Relaxed structures from a DFT study of B on Al's site in InAl7N8 (Cm)

They can include metastable forms and reference structures, such as a clean host or a free molecule. Learned potentials proposed many of the starting structures, and made any amorphous part.

A periodic cell (Al27BIn4N32, charge -2), relaxed in r2SCAN:
64
Lattice="-5.0701 6.3149 5.4776 5.0701 6.3149 -5.4776 -5.1002 6.3149 -5.4806" pbc="T T T"
Al -0.024 11.103 -8.227
N -0.625 12.789 -7.457
N -0.714 9.542 -7.437
Al -2.605 9.476 -7.296
Al -2.566 12.655 -7.331
Al -2.707 15.721 -7.329
N -2.976 6.31 -5.474
N 1.96 6.303 -5.462
In 0.018 9.457 -5.479
N -2.919 12.654 -5.481
N -3.184 15.803 -5.457
N -3.141 9.464 -5.439
N 2.14 9.467 -5.441
In -5.037 12.588 -5.38
Al -5.095 9.44 -5.314
N -0.623 7.73 -4.53
Al -2.505 7.871 -4.495
Al 2.494 7.867 -4.5
Al -2.495 11.064 -4.542
N -0.611 11.221 -4.538
N -5.704 14.318 -4.462
Al -2.487 14.262 -4.549
N -5.725 17.273 -4.481
N -5.75 7.919 -4.322
N -5.717 10.91 -4.347
B -5.612 7.833 -2.801
N -3.103 11.052 -2.765
Al -0.007 11.098 -2.757
N -3.2 4.73 -2.668
N 1.91 4.747 -2.705
Al -0.118 7.843 -2.733
N 1.773 7.832 -2.74
N -2.978 7.913 -2.711
Al -5.078 14.274 -2.725
N -3.146 14.257 -2.72
Al -0.014 4.746 -2.639
Al -5.063 10.915 -2.517
N -5.99 9.063 -2.175
N -0.695 12.671 -1.994
N -5.686 12.724 -1.86
Al -2.478 3.173 -1.797
Al -2.574 6.348 -1.814
N -0.681 6.293 -1.843
Al -2.495 9.47 -1.825
N -0.543 9.508 -1.847
Al -7.567 12.646 -1.823
Al -2.594 12.631 -1.847
N -0.556 3.133 -1.716
In -5.004 9.688 -0.226
N -3.132 6.313 0.041
Al -5.082 6.432 -0.034
N -2.814 9.436 0.043
Al -0.043 9.477 0.018
Al -5.101 12.476 -0.02
In -10.148 12.642 -0.021
N -5.672 7.918 0.944
Al -2.51 11.03 0.946
Al -2.495 4.735 0.987
Al -2.492 7.888 0.967
Al -7.625 11.056 0.987
N -5.81 11.189 1.19
Al -5.068 7.927 2.713
N -3.161 4.758 2.777
N -3.159 7.889 2.77

A periodic cell (Al27BIn4N32, charge +1, atomic moments summing to 0.8 μB), relaxed in r2SCAN:
64
Lattice="-5.0701 6.3149 5.4776 5.0701 6.3149 -5.4776 -5.1002 6.3149 -5.4806" pbc="T T T"
Al -0.019 11.08 -8.205
N -0.724 9.506 -7.429
N -0.538 12.81 -7.399
Al -2.618 9.481 -7.292
Al -2.488 12.667 -7.321
Al -2.586 15.741 -7.327
N -2.996 6.31 -5.462
In 0.009 9.456 -5.469
N -2.968 12.633 -5.485
N -3.148 15.78 -5.469
In -5.097 6.335 -5.447
Al -0.029 6.311 -5.434
N 1.937 6.324 -5.43
N 2.133 9.448 -5.443
Al -5.092 9.464 -5.4
N -3.163 9.475 -5.438
N -0.712 7.777 -4.455
Al -2.602 7.891 -4.497
Al 2.555 7.887 -4.457
N -5.755 10.943 -4.464
Al -2.536 11.059 -4.524
N -0.649 11.188 -4.489
Al -2.55 14.205 -4.513
N -5.75 14.323 -4.466
N -5.761 17.248 -4.466
N -5.682 7.999 -4.226
N -3.185 4.707 -2.709
Al -0.023 4.75 -2.707
N 1.904 4.767 -2.697
B -5.076 7.917 -2.724
N -3.399 7.91 -2.715
Al -0.037 7.872 -2.721
N 1.86 7.871 -2.703
Al -5.082 10.978 -2.733
N -3.179 11.035 -2.717
Al -0.011 11.063 -2.721
Al -5.1 14.228 -2.711
N -3.186 14.224 -2.705
N -5.719 9.274 -2.067
N -0.768 6.32 -1.971
N -0.708 12.631 -1.93
N -0.571 3.138 -1.774
Al -2.498 3.151 -1.809
Al -2.672 6.328 -1.834
Al -2.556 9.456 -1.833
N -0.621 9.463 -1.833
Al -7.584 12.618 -1.817
N -5.659 12.591 -1.809
Al -2.607 12.628 -1.817
In -5.084 9.439 -0.055
N -3.154 6.316 0.032
In 0.013 6.311 -0.031
Al -5.091 6.359 -0.008
N -2.977 9.468 0.012
Al -0.01 9.472 0.003
Al -2.536 4.74 0.962
N -5.74 7.786 1.027
Al -2.537 7.891 0.965
Al -7.621 11.04 0.96
Al -2.549 11.041 0.967
N -5.733 11.131 1.005
N -3.15 4.73 2.778
Al -5.07 7.876 2.768
N -3.156 7.874 2.778

A periodic cell (Al27BIn4N32, charge +3, atomic moments summing to 0.7 μB), relaxed in r2SCAN:
64
Lattice="-5.0701 6.3149 5.4776 5.0701 6.3149 -5.4776 -5.1002 6.3149 -5.4806" pbc="T T T"
Al -0.058 11.02 -8.224
N -0.766 9.495 -7.419
N -0.674 12.718 -7.449
Al -2.662 9.483 -7.292
Al -2.614 12.636 -7.315
Al -3.378 15.812 -7.266
N -3.01 6.328 -5.452
In 0.001 9.471 -5.481
N -3.002 12.644 -5.481
Al -0.051 6.305 -5.434
N 1.89 6.336 -5.433
Al -5.154 9.434 -5.358
N -3.216 9.477 -5.418
N 2.121 9.464 -5.435
N -3.231 15.798 -5.417
Al -5.182 15.78 -5.328
Al -2.575 7.917 -4.575
Al -2.541 11.071 -4.559
N -0.725 7.781 -4.468
Al 2.465 7.884 -4.48
N -0.676 11.198 -4.531
Al -2.568 14.226 -4.529
N -5.792 17.274 -4.458
N -5.768 10.906 -4.383
N -5.774 14.272 -4.45
N -5.805 7.9 -4.255
B -5.432 7.528 -2.892
Al -0.092 7.819 -2.752
Al -0.056 11.202 -2.795
Al -4.93 11.275 -2.821
N -3.219 4.742 -2.709
Al -0.05 4.702 -2.733
N 1.849 4.761 -2.699
N 1.81 7.88 -2.696
N -3.098 11.1 -2.701
Al -5.117 14.261 -2.711
N -3.207 14.263 -2.715
N -3.157 8.088 -2.59
N -4.456 8.483 -2.3
N -0.777 6.286 -1.982
N -0.736 12.701 -1.958
N -0.605 3.149 -1.757
Al -2.521 3.17 -1.804
Al -2.628 6.266 -1.775
N -0.428 9.516 -1.808
Al -7.611 12.646 -1.816
N -5.677 12.628 -1.799
Al -2.603 12.722 -1.796
Al -2.35 9.633 -1.741
In -4.993 9.434 -0.138
N -3.18 6.32 0.031
In -0.018 6.289 -0.026
Al -5.121 6.36 -0.012
N -2.897 9.504 0.03
In -0.012 12.605 -0.016
Al -7.638 11.049 0.948
N -5.743 11.088 0.94
Al -2.556 4.732 0.99
N -5.746 7.834 0.952
Al -2.545 7.895 0.977
Al -2.564 11.083 0.992
Al -5.094 7.929 2.738
N -3.214 4.789 2.774
N -3.187 7.888 2.773

A periodic cell (Al27BIn4N32, charge +2), relaxed in r2SCAN:
64
Lattice="-5.0701 6.3149 5.4776 5.0701 6.3149 -5.4776 -5.1002 6.3149 -5.4806" pbc="T T T"
Al -0.006 11.042 -8.198
N -0.723 9.492 -7.419
N -0.498 12.768 -7.374
Al -2.694 15.729 -7.361
Al -2.615 9.47 -7.291
Al -2.486 12.648 -7.317
In 0.011 9.463 -5.464
N -2.947 12.631 -5.489
N -3.127 15.782 -5.489
In -5.099 18.927 -5.473
N -3.021 6.327 -5.449
Al -0.028 6.318 -5.434
N 1.963 6.346 -5.416
N -3.172 9.471 -5.425
N 2.149 9.451 -5.428
Al -5.079 9.572 -5.392
N -0.713 7.775 -4.463
Al -2.592 7.893 -4.498
N -5.755 11.029 -4.505
Al -2.527 11.063 -4.528
N -0.65 11.18 -4.474
Al -2.545 14.199 -4.519
N -5.751 14.347 -4.47
N -5.758 17.277 -4.459
Al 2.477 7.914 -4.416
N -5.734 8.275 -3.876
Al -5.065 11.048 -2.814
N -3.176 4.682 -2.712
Al -0.013 4.737 -2.714
N 1.91 4.756 -2.701
N 1.813 7.84 -2.681
N -3.37 7.854 -2.682
Al -0.072 7.854 -2.723
N -3.181 11.028 -2.715
Al -0.02 11.059 -2.721
Al -5.103 14.23 -2.721
N -3.187 14.216 -2.71
B -4.948 7.72 -2.634
N -5.784 9.17 -2.414
N -0.769 6.294 -1.987
N -0.714 12.649 -1.932
Al -2.495 3.133 -1.803
N -0.566 3.133 -1.759
Al -2.645 6.278 -1.813
Al -2.543 9.454 -1.835
N -0.619 9.461 -1.827
Al -7.591 12.621 -1.824
N -5.663 12.577 -1.806
Al -2.613 12.635 -1.816
In 0.033 6.375 -0.059
In -5.082 9.428 -0.054
Al -5.08 6.334 0.028
N -3.154 6.316 0.035
N -2.995 9.472 -0.011
Al -0.016 9.477 0.015
Al -2.529 4.761 0.953
N -5.732 7.795 1.004
Al -2.531 7.888 0.958
Al -7.621 11.038 0.958
Al -2.548 11.047 0.968
N -5.731 11.124 0.969
N -3.159 4.732 2.774
Al -5.063 7.889 2.762
N -3.155 7.871 2.772

A periodic cell (Al27BIn4N32, charge +1, atomic moments summing to 0.7 μB), relaxed in r2SCAN:
64
Lattice="-5.0701 6.3149 5.4776 5.0701 6.3149 -5.4776 -5.1002 6.3149 -5.4806" pbc="T T T"
Al 0.002 11.026 -8.257
N -0.486 12.792 -7.464
N -0.716 9.512 -7.443
Al -2.476 12.687 -7.367
Al -2.611 9.494 -7.324
Al -2.722 15.82 -7.322
N 2.181 9.445 -5.454
N -3.147 9.481 -5.463
In 0.048 9.464 -5.493
N -2.928 12.647 -5.532
N -3.194 15.798 -5.47
Al -0.024 6.325 -5.449
N 1.947 6.341 -5.449
Al -5.072 9.472 -5.383
Al -2.566 7.893 -4.569
Al -2.517 11.071 -4.571
Al -2.539 14.222 -4.552
N -0.693 7.793 -4.484
Al 2.59 7.891 -4.463
N -5.731 10.969 -4.495
N -0.641 11.192 -4.54
N -5.742 14.319 -4.494
N -5.755 17.264 -4.5
N -5.624 7.972 -4.197
B -4.894 7.525 -2.934
N -3.388 7.839 -2.765
Al -0.034 7.883 -2.752
Al -5.07 11.123 -2.781
N -3.175 11.052 -2.756
Al -0.047 11.09 -2.768
N -3.168 4.696 -2.731
Al -0.006 4.754 -2.726
N 1.921 4.785 -2.728
N 1.875 7.905 -2.718
N -3.174 14.235 -2.739
Al -5.089 14.262 -2.749
N -0.743 6.328 -1.995
N -0.719 12.654 -1.97
Al -2.567 9.471 -1.868
N -0.633 9.472 -1.867
N -5.916 9.698 -1.912
Al -7.583 12.64 -1.852
Al -2.467 3.143 -1.827
N -0.547 3.145 -1.78
Al -2.624 6.285 -1.839
N -5.654 12.668 -1.828
Al -2.605 12.65 -1.838
In 0.045 6.332 -0.059
N -3.134 6.316 0.005
Al -5.062 6.362 -0.012
In -5.06 9.459 -0.038
N -2.96 9.472 -0.03
Al -0.047 9.476 0.001
N -8.053 12.629 -0.019
Al -2.513 4.746 0.945
Al -2.518 7.898 0.934
Al -7.608 11.048 0.928
Al -2.533 11.055 0.932
N -5.728 7.794 0.992
N -5.723 11.154 0.993
N -3.207 4.783 2.736
Al -5.066 7.892 2.739
N -3.152 7.892 2.745
In -5.058 6.321 5.452

A periodic cell (Al55BIn8N64), relaxed in r2SCAN:
128
Lattice="-10.1702 -6.3149 -0.003 10.1702 -6.3149 0.003 0.0301 -6.3149 10.9582" pbc="T T T"
In -0.008 -12.594 0.048
In -5.056 -9.478 0.003
N -2.932 -9.488 0.022
N 1.924 -9.465 0.029
N -8.063 -6.315 0.003
Al -5.129 -6.308 0.042
N -3.169 -6.311 0.032
In 0.006 -6.314 0.003
N 2.115 -6.312 0.009
Al 5.074 -6.307 0.043
N 7.037 -6.299 0.043
In -5.098 -3.168 0.004
N -2.983 -3.159 0.01
Al -0.025 -3.154 0.04
N 1.926 -3.155 0.029
Al -0.017 -9.484 0.094
Al 2.486 -11.05 0.974
Al -2.498 -11.049 1.011
N -0.665 -8.002 1.02
Al -7.624 -7.89 0.953
Al -2.537 -7.891 0.96
Al 2.553 -7.886 0.957
Al 7.629 -7.895 0.96
N -5.74 -7.786 1.012
N 4.433 -7.775 1.016
N -5.79 -4.847 1.032
N 4.42 -4.847 1.015
Al -2.541 -4.732 0.959
Al 2.543 -4.733 0.958
N -0.664 -4.622 1.02
N -0.667 -1.689 1.008
N -0.583 -10.941 1.225
Al -0.011 -14.17 2.739
B 0 -11 2.733
Al 0.003 -7.968 2.746
N -3.212 -11.066 2.765
Al 5.071 -11.064 2.759
N 1.698 -11.022 2.757
N -8.274 -7.906 2.757
Al -5.103 -7.87 2.761
N -3.165 -7.889 2.776
N 1.906 -7.908 2.761
Al 5.07 -7.873 2.762
N 6.997 -7.862 2.774
N -3.18 -4.752 2.77
Al -0.015 -4.714 2.763
N 1.898 -4.715 2.767
Al 5.057 -4.749 2.761
N -0.627 -9.658 3.428
N -5.839 -6.296 3.511
N 4.367 -6.314 3.528
N -0.707 -3.122 3.525
Al -2.463 -12.586 3.632
Al 2.415 -12.605 3.641
N -0.522 -12.452 3.564
Al -2.56 -9.514 3.631
Al 2.537 -9.484 3.647
Al -7.587 -9.464 3.652
N -5.667 -9.463 3.664
N 4.48 -9.48 3.658
Al 7.573 -9.46 3.658
Al -2.492 -6.32 3.659
N -0.572 -6.35 3.666
Al 2.479 -6.312 3.657
In 0.011 -9.492 5.428
In -5.049 -12.63 5.47
N -2.931 -12.624 5.471
Al -0.01 -12.584 5.481
N 1.936 -12.621 5.506
In 5.087 -12.622 5.466
In -10.148 -9.472 5.479
N -8.039 -9.468 5.484
Al -5.084 -9.467 5.506
N -3.118 -9.473 5.489
N 2.125 -9.468 5.487
Al 5.061 -9.47 5.514
N 7.019 -9.47 5.506
N -2.965 -6.314 5.485
Al -0.006 -6.321 5.52
N 1.942 -6.312 5.509
Al -2.52 -14.203 6.428
Al 2.561 -14.204 6.433
Al 7.639 -11.051 6.437
Al -7.599 -11.046 6.428
Al -2.513 -11.049 6.436
Al 2.555 -11.044 6.438
Al -2.521 -7.891 6.432
Al 2.559 -7.892 6.436
N -0.639 -14.076 6.472
N -0.64 -11.151 6.501
N -5.716 -10.936 6.486
N 4.435 -10.935 6.499
N -5.725 -8.003 6.49
N 4.441 -8 6.496
N -0.639 -7.796 6.484
N -0.65 -4.851 6.496
N -3.157 -14.23 8.244
Al 0.006 -14.187 8.233
N 1.922 -14.187 8.244
Al 5.094 -14.224 8.238
N -8.244 -11.067 8.235
Al 0.007 -11.066 8.24
N 1.924 -11.066 8.249
Al -5.08 -11.03 8.233
N -3.164 -11.033 8.242
Al 5.094 -11.031 8.239
N 7.011 -11.032 8.248
N -3.157 -7.906 8.244
Al 0.008 -7.88 8.241
N 1.923 -7.876 8.245
Al 5.092 -7.909 8.24
Al 0.012 -4.757 8.24
N -0.698 -12.63 9.007
N -5.781 -9.47 9.002
N 4.4 -9.47 9.013
N -0.683 -6.31 9.027
Al -2.469 -15.793 9.139
Al 2.498 -15.785 9.132
Al -7.569 -12.628 9.131
N -5.646 -12.625 9.145
Al -2.588 -12.629 9.134
Al 2.611 -12.627 9.137
N 4.535 -12.627 9.149
Al 7.595 -12.624 9.142
Al -2.482 -9.471 9.136
N -0.562 -9.473 9.15
Al 2.507 -9.47 9.138
N -0.548 -15.799 9.171

A periodic cell (Al55BIn8N64, charge +2), relaxed in r2SCAN:
128
Lattice="-10.1702 -6.3149 -0.003 10.1702 -6.3149 0.003 0.0301 -6.3149 10.9582" pbc="T T T"
N -2.942 -9.502 0.021
N 1.912 -9.454 0.046
N -8.083 -6.271 0.037
Al -5.109 -6.299 0.041
N -3.147 -6.337 0.038
N 2.119 -6.319 0.003
Al 5.081 -6.322 0.01
N 7.03 -6.334 0.015
N -2.95 -3.189 -0.001
Al -0.011 -3.197 0.012
N 1.937 -3.147 0.025
Al -0.03 -9.535 0.093
Al -7.642 -7.872 0.943
Al 2.616 -7.871 0.939
Al 7.646 -7.923 0.94
Al 2.544 -4.732 0.933
Al -2.577 -11.086 0.962
Al 2.524 -10.995 0.957
Al -2.536 -7.92 0.97
N -5.767 -7.769 0.993
N 4.48 -7.781 1.006
N 4.422 -4.854 0.98
N -5.77 -4.837 1.049
Al -2.507 -4.757 0.954
N -0.625 -4.668 1.011
N -0.648 -1.735 0.983
N -0.661 -8.08 1.07
N -0.681 -11.065 1.182
B -0.3 -11.282 2.602
Al 0.216 -8.002 2.677
Al -5.16 -7.762 2.717
Al 5.02 -4.819 2.706
Al 0.031 -4.749 2.747
Al -0.002 -1.613 2.704
N -3.227 -11.072 2.756
Al 5.113 -11.038 2.771
N -8.254 -7.867 2.774
N -3.224 -7.863 2.76
Al 5.124 -7.869 2.751
N 7.033 -7.879 2.755
N 2.055 -7.846 2.76
N -3.141 -4.777 2.768
N 1.96 -4.687 2.771
N 1.866 -10.816 2.869
N 0.424 -10.099 3.164
N -0.566 -12.502 3.48
N 4.414 -6.325 3.547
N -5.855 -6.243 3.53
N -0.675 -3.169 3.511
Al -2.511 -12.622 3.623
N -0.507 -6.441 3.631
Al -2.444 -6.349 3.648
Al 2.43 -12.574 3.7
N -5.512 -9.45 3.667
Al -3.337 -9.467 3.681
Al 7.6 -9.483 3.656
Al -7.549 -9.439 3.652
N 4.598 -9.446 3.686
Al 2.725 -9.345 3.732
Al 2.538 -6.271 3.676
In 0.109 -9.56 5.341
In -5.022 -12.627 5.494
N -2.903 -12.636 5.46
Al -0.014 -12.603 5.487
N 1.919 -12.598 5.515
N -7.985 -9.461 5.477
N -3.197 -9.485 5.529
Al 5.129 -9.464 5.545
N 7.072 -9.483 5.51
N 2.202 -9.434 5.525
Al 0.033 -6.363 5.497
In -5.039 -6.305 5.47
N -2.926 -6.337 5.47
N 1.974 -6.311 5.512
In 0.055 -3.18 5.47
Al -5.172 -9.465 5.622
Al -2.495 -14.219 6.431
Al 2.546 -14.184 6.449
Al -2.515 -11.059 6.43
Al 7.676 -11.069 6.431
Al -2.501 -7.915 6.416
N -0.609 -7.881 6.404
N -0.612 -14.095 6.459
Al -7.606 -11.055 6.451
N -0.641 -11.143 6.455
N -5.734 -10.963 6.521
Al 2.6 -11.027 6.451
N 4.475 -10.938 6.495
N -5.749 -7.963 6.511
N 4.486 -7.993 6.51
Al 2.606 -7.872 6.471
N -0.611 -4.886 6.47
N -3.135 -14.239 8.244
Al 0.012 -14.208 8.233
N 1.919 -14.192 8.249
Al 5.101 -14.222 8.248
N -3.154 -11.051 8.234
Al 0.025 -11.078 8.218
N 1.938 -11.065 8.24
Al 5.115 -11.035 8.238
N 7.03 -11.047 8.237
N -3.148 -7.93 8.223
Al 0.028 -7.922 8.195
Al 0.02 -4.775 8.226
Al -5.053 -14.224 8.251
N -8.243 -11.066 8.251
Al -5.071 -11.042 8.257
N 1.938 -7.866 8.26
N -0.683 -12.643 8.993
N -5.778 -9.472 9.006
N 4.412 -9.473 9.005
N -0.685 -6.35 8.962
Al -2.466 -15.808 9.133
Al 2.499 -15.783 9.137
Al -2.571 -12.642 9.133
Al 2.614 -12.627 9.129
N 4.539 -12.629 9.141
Al 7.596 -12.649 9.112
Al -2.464 -9.491 9.121
N -0.546 -9.495 9.124
Al 2.522 -9.47 9.133
N -0.546 -15.826 9.178
Al -7.56 -12.618 9.151
N -5.637 -12.628 9.165
In 0.013 -6.363 10.923
In -5.039 -15.777 10.951
In 0.037 -12.691 10.953
In -5.027 -9.488 10.952

A periodic cell (Al55BIn8N64, charge +1, atomic moments summing to 0.7 μB), relaxed in r2SCAN:
128
Lattice="-10.1702 -6.3149 -0.003 10.1702 -6.3149 0.003 0.0301 -6.3149 10.9582" pbc="T T T"
In -5.042 -9.487 0.003
N -2.907 -9.505 0.044
N 1.934 -9.479 0.045
N -8.07 -6.33 -0.002
Al -5.12 -6.321 0.036
N -3.164 -6.319 0.029
N 2.119 -6.319 0.008
Al 5.078 -6.309 0.048
In 10.165 -6.315 0.006
In -5.093 -3.171 0.002
N -2.979 -3.158 0.009
Al -0.026 -3.168 0.025
N 1.922 -3.169 0.022
Al 0.007 -9.484 0.122
N 7.05 -6.296 0.055
Al 2.518 -11.071 0.938
Al -7.624 -7.912 0.941
Al -2.495 -11.059 1.04
N -0.661 -7.997 1.022
Al -2.541 -7.889 0.97
Al 2.561 -7.888 0.954
Al 7.63 -7.901 0.962
N -5.75 -7.796 1
N 4.437 -7.779 1.016
N -5.78 -4.858 1.026
N 4.428 -4.849 1.02
Al -2.544 -4.734 0.956
Al 2.55 -4.741 0.954
N -0.664 -4.626 1.015
N -0.66 -1.697 1.003
N -0.54 -10.979 1.313
B 0.187 -11.434 2.571
N 1.689 -11.12 2.737
Al -5.134 -7.861 2.75
Al 0.003 -7.827 2.733
Al 0.012 -1.609 2.723
Al 5.063 -11.069 2.76
N -3.201 -11.048 2.788
N -8.26 -7.935 2.756
N 1.897 -7.919 2.757
Al 5.068 -7.876 2.763
N 6.998 -7.856 2.774
N -3.228 -7.842 2.76
Al 5.056 -4.756 2.764
N -3.194 -4.737 2.765
Al -0.009 -4.696 2.755
N 1.907 -4.726 2.765
N -0.475 -12.479 3.516
N -5.841 -6.3 3.52
N 4.369 -6.319 3.531
N -0.711 -3.127 3.525
Al -2.466 -12.586 3.622
Al 2.526 -9.491 3.641
N 4.46 -9.487 3.65
N -0.851 -9.23 3.61
Al 2.453 -12.665 3.667
Al -7.579 -9.488 3.658
N -5.66 -9.469 3.669
Al 7.569 -9.457 3.659
Al -2.72 -9.439 3.669
Al -2.512 -6.299 3.659
N -0.587 -6.276 3.673
Al 2.485 -6.321 3.661
In -5.037 -12.638 5.469
N -2.91 -12.629 5.458
Al 0.015 -12.604 5.496
N 1.943 -12.639 5.51
In -10.142 -9.479 5.477
N -8.032 -9.485 5.489
Al -5.117 -9.475 5.531
N -3.171 -9.467 5.526
In 0.024 -9.493 5.473
N 2.122 -9.489 5.473
Al 5.06 -9.479 5.51
N 7.018 -9.47 5.505
In -5.078 -6.321 5.47
N -2.964 -6.311 5.49
Al -0.015 -6.309 5.523
N 1.935 -6.323 5.506
Al -2.51 -14.209 6.429
Al 2.557 -14.221 6.448
Al -7.606 -11.065 6.438
Al -2.524 -11.05 6.432
Al 2.565 -11.058 6.439
Al 7.639 -11.048 6.444
Al -2.534 -7.889 6.442
Al 2.563 -7.901 6.428
N -0.627 -14.083 6.475
N -0.644 -11.166 6.486
N -5.728 -10.957 6.491
N 4.439 -10.942 6.499
N -5.739 -8.005 6.502
N 4.443 -8.008 6.491
N -0.648 -7.788 6.49
N -0.65 -4.845 6.507
N -3.149 -14.237 8.247
Al 0.01 -14.2 8.243
Al 5.093 -14.229 8.245
N -8.245 -11.078 8.245
Al 0.01 -11.073 8.233
N 1.926 -11.074 8.243
Al 10.185 -11.068 8.249
Al -5.08 -11.039 8.235
N -3.163 -11.041 8.239
Al 5.096 -11.036 8.241
Al 0.011 -7.884 8.237
N 1.925 -7.888 8.237
Al 5.099 -7.92 8.236
N 1.923 -14.197 8.253
N 7.012 -11.033 8.256
N -3.161 -7.91 8.254
N -0.693 -12.635 8.995
N -5.782 -9.478 9.003
N 4.405 -9.477 9.014
N -0.691 -6.311 9.016
Al 2.5 -15.795 9.137
Al -7.56 -12.642 9.124
N -5.639 -12.637 9.143
Al -2.581 -12.633 9.133
Al 2.616 -12.633 9.137
Al 7.586 -12.627 9.144
Al -2.482 -9.479 9.135
N -0.56 -9.477 9.138
Al 2.513 -9.479 9.135
Al -2.457 -15.8 9.151
N -0.536 -15.809 9.2
N 4.54 -12.632 9.156
In 0.039 -12.629 10.944

A periodic cell (Al55BIn8N64, charge +3, atomic moments summing to 0.7 μB), relaxed in r2SCAN:
128
Lattice="-10.1702 -6.3149 -0.003 10.1702 -6.3149 0.003 0.0301 -6.3149 10.9582" pbc="T T T"
N -2.937 -9.499 0.037
N -8.082 -6.291 0.028
Al -5.095 -6.307 0.037
N -3.137 -6.336 0.038
N 2.102 -6.329 0.008
Al 5.066 -6.326 0.015
N 7.019 -6.335 0.02
N 1.931 -3.155 0.018
Al -0.027 -9.528 0.121
N 1.91 -9.477 0.069
Al 2.569 -11.035 0.918
Al -7.633 -7.889 0.934
Al 2.595 -7.884 0.938
Al 7.642 -7.922 0.937
Al 2.539 -4.736 0.929
Al -2.6 -11.091 0.97
Al -2.544 -7.914 0.98
N -5.759 -7.773 0.993
N 4.454 -7.786 1.015
N 4.415 -4.857 0.984
N -5.749 -4.844 1.045
Al -2.512 -4.749 0.953
N -0.627 -4.658 1.007
N -0.648 -1.731 0.977
N -0.656 -8.062 1.102
N -0.694 -11.07 1.211
B -0.315 -11.437 2.575
Al 5.121 -7.868 2.748
N 7.016 -7.884 2.747
Al -5.14 -7.771 2.713
Al 0.18 -7.666 2.652
Al 5.014 -4.82 2.71
Al 0.026 -4.677 2.743
Al 0.002 -1.633 2.695
N -3.235 -11.078 2.765
Al 5.118 -11.034 2.772
N -8.247 -7.883 2.766
N -3.207 -7.855 2.774
N 1.994 -7.852 2.78
N -3.147 -4.76 2.765
N 1.953 -4.687 2.77
N 1.947 -10.862 2.883
N 0.634 -10.477 3.178
N -0.616 -12.574 3.483
N -5.814 -6.256 3.535
N 4.402 -6.33 3.549
N -0.689 -3.143 3.522
Al -2.554 -12.642 3.63
Al 2.503 -12.647 3.707
N -5.51 -9.451 3.668
Al -3.332 -9.468 3.686
Al 7.588 -9.473 3.661
Al -7.539 -9.449 3.655
N 4.597 -9.439 3.687
Al 2.742 -9.324 3.744
Al -2.478 -6.311 3.663
N -0.541 -6.307 3.666
Al 2.54 -6.256 3.694
In 0.103 -9.518 5.344
In -5.034 -12.627 5.503
N -2.916 -12.637 5.466
Al -0.015 -12.615 5.484
N 1.92 -12.605 5.498
In -10.117 -9.483 5.473
N -7.989 -9.461 5.477
N -3.197 -9.477 5.531
Al 5.131 -9.461 5.55
N 7.066 -9.476 5.513
N 2.183 -9.431 5.512
In -5.038 -6.301 5.49
N -2.929 -6.32 5.483
Al 0.026 -6.316 5.524
N 1.963 -6.302 5.518
Al -5.172 -9.462 5.625
Al -2.502 -14.217 6.439
Al -2.526 -11.055 6.424
N -0.641 -11.129 6.416
Al 7.669 -11.054 6.446
Al 2.593 -11.032 6.445
Al -2.517 -7.903 6.419
N -0.621 -7.851 6.396
Al 2.544 -14.189 6.456
N -0.618 -14.09 6.467
Al -7.61 -11.046 6.46
N -5.74 -10.959 6.523
N 4.463 -10.93 6.495
N -5.754 -7.963 6.515
N 4.472 -7.996 6.511
Al 2.597 -7.866 6.472
N -0.619 -4.856 6.495
N -3.141 -14.24 8.249
Al 0.007 -14.209 8.237
Al 0.018 -11.07 8.197
N 1.928 -11.069 8.231
N -3.158 -11.047 8.229
Al 5.105 -11.032 8.242
N 7.02 -11.039 8.248
N -3.155 -7.924 8.224
Al 0.021 -7.913 8.195
Al 0.015 -4.76 8.246
Al -5.058 -14.226 8.251
N 1.913 -14.195 8.255
Al 5.093 -14.221 8.253
N -8.249 -11.066 8.259
Al -5.075 -11.039 8.258
N 1.929 -7.867 8.255
N -0.694 -12.634 8.97
N -5.783 -9.471 9.013
N 4.404 -9.472 9.007
N -0.696 -6.342 8.963
Al -2.471 -15.803 9.146
Al 2.496 -15.786 9.143
Al -7.557 -12.623 9.142
Al -2.582 -12.638 9.126
Al 2.608 -12.629 9.128
N 4.529 -12.628 9.145
Al 7.582 -12.644 9.116
Al -2.472 -9.487 9.116
N -0.553 -9.491 9.108
Al 2.515 -9.473 9.127
N -0.547 -15.815 9.209
N -5.636 -12.629 9.164
In -5.039 -15.785 10.949
In 0.022 -12.666 10.915
In 0.015 -6.366 10.91
In -5.024 -9.481 10.954
N -2.92 -9.5 10.953
Al 0.015 -9.506 10.953
